Relaxed structures: Y3GeTe2

In Y3GeTe2, a fraction x of the Te atoms was replaced by Se. Every composition used one cell of 12 atoms with 4 of these sites, and the atoms and the lattice relaxed.

Y3GeTe2 (C2/m), relaxed in r2SCAN (our DFT code):
{"group": "C2/m", "cell": {"a": 7.409, "b": 13.1, "c": 4.273, "beta": 125.2}, "sites": [["Ge", "2d", 0, 0.5, 0.5], ["Te", "4h", 0, 0.1731, 0.5], ["Y", "2a", 0, 0, 0], ["Y", "4g", 0, 0.3543, 0]]}

Y3GeTe2 (C2/m), relaxed in PBEsol (our DFT code):
{"group": "C2/m", "cell": {"a": 7.31, "b": 12.886, "c": 4.216, "beta": 125.19}, "sites": [["Ge", "2d", 0, 0.5, 0.5], ["Te", "4h", 0, 0.1733, 0.5], ["Y", "2a", 0, 0, 0], ["Y", "4g", 0, 0.3524, 0]]}

Y3GeTe2 (C2/m), relaxed in r2SCAN+SOC (our DFT code):
{"group": "C2/m", "cell": {"a": 7.407, "b": 13.102, "c": 4.272, "beta": 125.2}, "sites": [["Ge", "2d", 0, 0.5, 0.5], ["Te", "4h", 0, 0.1731, 0.5], ["Y", "2a", 0, 0, 0], ["Y", "4g", 0, 0.3543, 0]]}

Y3GeTe2 (C2/m), relaxed in mBEEF (VASP):
{"group": "C2/m", "cell": {"a": 7.405, "b": 13.153, "c": 4.27, "beta": 125.2}, "sites": [["Ge", "2d", 0, 0.5, 0.5], ["Te", "4h", 0, 0.1731, 0.5], ["Y", "2a", 0, 0, 0], ["Y", "4g", 0, 0.3551, 0]]}

Y3GeTe2 (C2/m), relaxed in HSE06 (our DFT code):
{"group": "C2/m", "cell": {"a": 7.384, "b": 13.047, "c": 4.262, "beta": 125.23}, "sites": [["Ge", "2d", 0, 0.5, 0.5], ["Te", "4h", 0, 0.1733, 0.5], ["Y", "2a", 0, 0, 0], ["Y", "4g", 0, 0.3537, 0]]}

Y6Ge2Te3Se (C2), relaxed in PBEsol (our DFT code):
{"group": "C2", "cell": {"a": 7.25, "b": 12.698, "c": 7.241, "beta": 109.4}, "sites": [["Ge", "2a", 0, 0.7513, 0], ["Ge", "2b", 0, 0.2465, 0.5], ["Se", "2a", 0, 0.4207, 0], ["Te", "2a", 0, 0.0758, 0], ["Te", "2b", 0, 0.5811, 0.5], ["Te", "2b", 0, 0.9231, 0.5], ["Y", "4c", 0.2395, 0.3987, 0.7535], ["Y", "4c", 0.2425, 0.5972, 0.2425], ["Y", "4c", 0.2428, 0.2548, 0.2437]]}

Y6Ge2Te3Se (C2), relaxed in HSE06 (our DFT code):
{"group": "C2", "cell": {"a": 7.322, "b": 12.863, "c": 7.314, "beta": 109.35}, "sites": [["Ge", "2a", 0, 0.7471, 0], ["Ge", "2b", 0, 0.251, 0.5], ["Se", "2b", 0, 0.9204, 0.5], ["Te", "2a", 0, 0.0802, 0], ["Te", "2a", 0, 0.4233, 0], ["Te", "2b", 0, 0.576, 0.5], ["Y", "4c", 0.24, 0.8975, 0.2541], ["Y", "4c", 0.2434, 0.7546, 0.7444], ["Y", "4c", 0.2435, 0.0989, 0.7436]]}

Y3GeTeSe (C2), relaxed in r2SCAN (our DFT code):
{"group": "C2", "cell": {"a": 7.271, "b": 12.734, "c": 4.195, "beta": 125.2}, "sites": [["Ge", "2b", 0, 0.4978, 0.5], ["Se", "2b", 0, 0.1707, 0.5], ["Te", "2b", 0, 0.8299, 0.5], ["Y", "2a", 0, 0.0098, 0], ["Y", "2a", 0, 0.3439, 0], ["Y", "2a", 0, 0.6479, 0]]}

Y3GeTeSe (C2), relaxed in PBEsol (our DFT code):
{"group": "C2", "cell": {"a": 7.178, "b": 12.534, "c": 4.141, "beta": 125.2}, "sites": [["Ge", "2b", 0, 0.4974, 0.5], ["Se", "2b", 0, 0.171, 0.5], ["Te", "2b", 0, 0.8306, 0.5], ["Y", "2a", 0, 0.0103, 0], ["Y", "2a", 0, 0.3412, 0], ["Y", "2a", 0, 0.6496, 0]]}

Y3GeTeSe (C2), relaxed in r2SCAN+SOC (our DFT code):
{"group": "C2", "cell": {"a": 7.27, "b": 12.732, "c": 4.195, "beta": 125.2}, "sites": [["Ge", "2b", 0, 0.4978, 0.5], ["Se", "2b", 0, 0.1707, 0.5], ["Te", "2b", 0, 0.8299, 0.5], ["Y", "2a", 0, 0.0098, 0], ["Y", "2a", 0, 0.3438, 0], ["Y", "2a", 0, 0.648, 0]]}

Y3GeTeSe (C2), relaxed in mBEEF (VASP):
{"group": "C2", "cell": {"a": 7.27, "b": 12.755, "c": 4.203, "beta": 125.24}, "sites": [["Ge", "2b", 0, 0.501, 0.5], ["Se", "2b", 0, 0.8298, 0.5], ["Te", "2b", 0, 0.1708, 0.5], ["Y", "2a", 0, 0.3527, 0], ["Y", "2a", 0, 0.6547, 0], ["Y", "2a", 0, 0.991, 0]]}

Y3GeTeSe (C2), relaxed in HSE06 (our DFT code):
{"group": "C2", "cell": {"a": 7.251, "b": 12.688, "c": 4.186, "beta": 125.22}, "sites": [["Ge", "2a", 0, 0.4977, 0], ["Se", "2a", 0, 0.1709, 0], ["Te", "2a", 0, 0.83, 0], ["Y", "2b", 0, 0.0098, 0.5], ["Y", "2b", 0, 0.3432, 0.5], ["Y", "2b", 0, 0.6484, 0.5]]}

Y6Ge2TeSe3 (C2), relaxed in PBEsol (our DFT code):
{"group": "C2", "cell": {"a": 7.102, "b": 12.365, "c": 7.092, "beta": 109.18}, "sites": [["Ge", "2a", 0, 0.7506, 0], ["Ge", "2b", 0, 0.2464, 0.5], ["Se", "2a", 0, 0.4177, 0], ["Se", "2b", 0, 0.5815, 0.5], ["Se", "2b", 0, 0.922, 0.5], ["Te", "2a", 0, 0.0808, 0], ["Y", "4c", 0.24, 0.5905, 0.2544], ["Y", "4c", 0.2428, 0.7553, 0.7438], ["Y", "4c", 0.2431, 0.4046, 0.744]]}

Y6Ge2TeSe3 (C2), relaxed in HSE06 (our DFT code):
{"group": "C2", "cell": {"a": 7.173, "b": 12.518, "c": 7.163, "beta": 109.14}, "sites": [["Ge", "2a", 0, 0.7504, 0], ["Ge", "2b", 0, 0.2469, 0.5], ["Se", "2a", 0, 0.4184, 0], ["Se", "2b", 0, 0.5811, 0.5], ["Se", "2b", 0, 0.9217, 0.5], ["Te", "2a", 0, 0.0802, 0], ["Y", "4c", 0.2404, 0.5924, 0.2547], ["Y", "4c", 0.2434, 0.7551, 0.7445], ["Y", "4c", 0.2436, 0.4031, 0.7447]]}

Y3GeSe2 (C2/m), relaxed in r2SCAN (our DFT code):
{"group": "C2/m", "cell": {"a": 7.101, "b": 12.393, "c": 4.118, "beta": 125.4}, "sites": [["Ge", "2d", 0, 0.5, 0.5], ["Se", "4h", 0, 0.1689, 0.5], ["Y", "2a", 0, 0, 0], ["Y", "4g", 0, 0.3421, 0]]}

Y3GeSe2 (C2/m), relaxed in PBEsol (our DFT code):
{"group": "C2/m", "cell": {"a": 7.014, "b": 12.205, "c": 4.069, "beta": 125.4}, "sites": [["Ge", "2d", 0, 0.5, 0.5], ["Se", "4h", 0, 0.1684, 0.5], ["Y", "2a", 0, 0, 0], ["Y", "4g", 0, 0.3399, 0]]}

Y3GeSe2 (C2/m), relaxed in r2SCAN+SOC (our DFT code):
{"group": "C2/m", "cell": {"a": 7.101, "b": 12.391, "c": 4.119, "beta": 125.39}, "sites": [["Ge", "2d", 0, 0.5, 0.5], ["Se", "4h", 0, 0.1689, 0.5], ["Y", "2a", 0, 0, 0], ["Y", "4g", 0, 0.3421, 0]]}

Y3GeSe2 (C2/m), relaxed in HSE06 (our DFT code):
{"group": "C2/m", "cell": {"a": 7.085, "b": 12.352, "c": 4.112, "beta": 125.42}, "sites": [["Ge", "2d", 0, 0.5, 0.5], ["Se", "4h", 0, 0.1689, 0.5], ["Y", "2a", 0, 0, 0], ["Y", "4g", 0, 0.3416, 0]]}
